Relaxed crystal structures

(NH4)2Mg3(SO4)3(OH)2·2H2O (Cmc21), relaxed in r2SCAN+rVV10:
{"group": "Cmc2_1", "cell": {"a": 17.955, "b": 7.447, "c": 9.773}, "sites": [["N", "8b", 0.1943, 0.0357, 0.0023], ["H", "4a", 0, 0.1958, 0.5068], ["H", "4a", 0, 0.473, 0.7565], ["H", "8b", 0.084, 0.1664, 0.7125], ["H", "8b", 0.1631, 0.2575, 0.7113], ["H", "8b", 0.1571, 0.0532, 0.5458], ["H", "8b", 0.219, 0.0207, 0.4177], ["H", "8b", 0.1677, 0.1528, 0.9777], ["H", "8b", 0.2354, 0.059, 0.0731], ["Mg", "4a", 0, 0.1984, 0.26], ["Mg", "8b", 0.085, 0.4602, 0.5432], ["S", "4a", 0, 0.1879, 0.939], ["S", "8b", 0.1725, 0.2994, 0.2694], ["O", "4a", 0, 0.0772, 0.8125], ["O", "4a", 0, 0.0707, 0.0606], ["O", "4a", 0, 0.3074, 0.4555], ["O", "4a", 0, 0.4531, 0.1753], ["O", "8b", 0.0672, 0.3026, 0.9363], ["O", "8b", 0.1136, 0.1605, 0.2592], ["O", "8b", 0.1189, 0.2325, 0.6549], ["O", "8b", 0.1605, 0.4091, 0.3931], ["O", "8b", 0.1711, 0.413, 0.1447], ["O", "8b", 0.2455, 0.209, 0.279]]}

Mg(HSeO3)2 (P21/c), relaxed in r2SCAN+rVV10:
{"group": "P2_1/c", "cell": {"a": 5.533, "b": 5.204, "c": 10.476, "beta": 120.9}, "sites": [["Mg", "2a", 0, 0, 0], ["H", "4e", 0.2972, 0.0334, 0.5287], ["Se", "4e", 0.3247, 0.6807, 0.3344], ["O", "4e", 0.1699, 0.5728, 0.721], ["O", "4e", 0.2659, 0.7568, 0.975], ["O", "4e", 0.3117, 0.2121, 0.5702]]}

K2MgMo2O8·2H2O (P-1), relaxed in r2SCAN+rVV10:
{"group": "P-1", "cell": {"a": 5.828, "b": 6.418, "c": 7.587, "alpha": 110.25, "beta": 96.63, "gamma": 109.14}, "sites": [["K", "2i", 0.3401, 0.7065, 0.2389], ["Mg", "1a", 0, 0, 0], ["Mo", "2i", 0.326, 0.6665, 0.7596], ["O", "2i", 0.0541, 0.9815, 0.2683], ["O", "2i", 0.0944, 0.7015, 0.8885], ["O", "2i", 0.2406, 0.354, 0.6199], ["O", "2i", 0.3519, 0.8219, 0.6111], ["O", "2i", 0.3804, 0.2283, 0.0698], ["H", "2i", 0.0732, 0.1351, 0.7009], ["H", "2i", 0.1267, 0.1292, 0.39]]}
